Relaxed structures: In0.75Al0.0625Ga0.1875As/In0.6875Ga0.3125As0.875Sb0.125 on In0.875Al0.125As(001)

Each layer is strained to the substrate's lattice, and an alloy is one quasirandom cell.

Bulk In0.75Al0.0625Ga0.1875As, strained in its (001) plane (1 Al, 16 As, 3 Ga and 12 In atoms), relaxed in r2SCAN+rVV10:
32
Lattice="8.5334 0 0 0 8.5334 0 0 0 11.8397" pbc="T T T"
Al 4.32 4.283 0.767
In 8.48 4.286 0.769
In 4.323 8.515 0.763
In 8.471 8.512 0.767
As 2.234 4.28 2.101
As 2.131 8.527 2.189
As 6.304 4.268 2.298
As 6.395 0.002 2.386
In 2.148 2.158 3.67
Ga 6.38 2.152 3.689
In 2.147 6.381 3.665
Ga 6.38 6.384 3.678
As 4.372 2.134 5.123
As 8.424 2.144 5.094
As 4.362 6.402 5.091
As 8.433 6.39 5.062
In 4.325 4.286 6.634
In 8.476 4.285 6.627
In 4.322 8.515 6.641
In 8.473 8.514 6.633
As 2.14 0 8.11
As 2.134 4.267 8.081
As 6.401 4.364 8.231
As 6.388 8.43 8.26
In 2.161 2.15 9.639
In 2.156 6.384 9.64
In 6.383 2.146 9.653
Ga 6.383 6.378 9.661
As 8.431 6.398 11.041
As 8.532 2.132 11.126
As 4.376 6.3 11.131
As 4.281 2.234 11.216

Bulk In0.6875Ga0.3125As0.875Sb0.125, strained in its (001) plane (14 As, 5 Ga, 11 In and 2 Sb atoms), relaxed in r2SCAN+rVV10:
32
Lattice="8.5334 0 0 0 8.5334 0 0 0 11.964" pbc="T T T"
Ga 4.162 4.259 0.568
In 4.242 0.013 0.668
In 0.116 4.347 0.675
In 0.015 8.461 0.766
Sb 6.291 4.284 2.115
As 2.261 4.269 2.152
As 6.387 8.511 2.249
As 2.143 8.521 2.275
In 2.132 2.167 3.735
In 6.417 2.091 3.811
In 2.148 6.358 3.772
In 6.4 6.437 3.851
As 4.244 2.12 5.275
As 0.036 2.23 5.348
As 4.252 6.409 5.318
As 0.023 6.302 5.385
In 0.034 0.019 6.835
In 4.233 0.007 6.807
Ga 0.019 4.246 6.813
In 4.247 4.256 6.788
As 6.476 4.187 8.201
As 6.37 0.087 8.31
As 2.057 4.277 8.283
As 2.163 8.521 8.39
Ga 2.205 2.152 9.633
Ga 6.307 2.173 9.639
Ga 2.134 6.382 9.697
In 6.391 6.367 9.711
Sb 8.531 2.115 11.044
As 4.241 2.223 11.072
As 4.15 6.315 11.149
As 0.108 6.427 11.091

A superlattice of the two layers (2 Al, 45 As, 11 Ga, 35 In and 3 Sb atoms), relaxed in r2SCAN:
96
Lattice="8.5334 0 0 0 8.5334 0 0 0 35.7066" pbc="T T T"
In 8.507 0 0.744
In 4.291 0.018 0.824
Al 4.307 4.251 0.808
In 8.489 4.261 0.755
As 2.219 4.244 2.129
As 2.11 0.018 2.243
As 6.316 4.257 2.297
As 6.419 0.005 2.37
Ga 6.39 2.145 3.695
In 2.136 2.161 3.732
In 2.139 6.369 3.665
Ga 6.387 6.384 3.669
As 4.384 2.131 5.139
As 8.41 2.142 5.129
As 4.364 6.398 5.082
As 8.431 6.385 5.068
In 4.326 4.289 6.642
In 8.47 4.29 6.642
In 4.32 8.506 6.646
In 8.467 8.504 6.645
As 2.13 4.266 8.09
As 2.137 8.531 8.115
As 6.399 4.365 8.241
As 6.384 8.425 8.266
In 2.149 2.146 9.648
In 2.145 6.385 9.649
In 6.386 2.143 9.655
Ga 6.381 6.377 9.665
As 8.522 2.121 11.148
As 4.374 6.298 11.121
As 8.419 6.404 11.055
As 4.28 2.235 11.208
Al 4.315 4.285 12.591
In 8.469 4.288 12.615
In 4.329 8.512 12.58
In 8.443 8.504 12.644
As 2.237 4.295 13.921
As 2.147 8.512 14.003
As 6.282 4.27 14.134
As 6.349 8.531 14.263
In 2.171 2.151 15.449
Ga 6.343 2.171 15.545
In 2.175 6.387 15.501
Ga 6.338 6.362 15.547
As 8.453 2.132 16.837
As 8.441 6.402 16.851
As 4.325 2.205 17.005
As 4.338 6.331 17.024
In 0.054 4.265 18.349
In 8.489 0.003 18.4
Ga 4.227 4.265 18.385
In 4.307 0.004 18.52
As 2.222 4.274 19.83
Sb 6.328 4.26 19.936
As 2.087 8.526 19.948
As 6.447 0.004 20.055
In 2.124 2.168 21.433
In 2.113 6.364 21.463
In 6.431 2.088 21.629
In 6.441 6.442 21.615
As 4.216 2.121 23.014
As 4.236 6.414 23.01
As 0.07 2.233 23.109
As 0.047 6.306 23.146
In 4.237 4.271 24.512
In 4.222 8.53 24.532
In 0.049 0.022 24.583
Ga 0.037 4.249 24.56
As 6.479 4.193 25.925
As 6.37 0.086 26.033
As 2.06 4.284 26.028
As 2.168 8.519 26.134
Ga 2.205 2.154 27.363
Ga 6.315 2.175 27.36
Ga 2.129 6.386 27.439
In 6.405 6.37 27.445
Sb 0.004 2.111 28.79
As 4.244 2.231 28.779
As 4.152 6.312 28.863
As 0.115 6.438 28.853
Ga 4.159 4.258 30.239
In 4.24 0.019 30.313
In 0.136 4.347 30.387
In 0.031 8.469 30.512
Sb 6.281 4.288 31.778
As 2.289 4.263 31.859
As 6.339 8.509 31.918
As 2.206 8.531 31.987
In 6.361 2.093 33.458
In 2.205 2.168 33.471
In 2.232 6.36 33.475
In 6.33 6.436 33.513
As 0 2.135 34.917
As 0.012 6.393 34.918
As 4.298 2.23 35.086
As 4.281 6.305 35.14
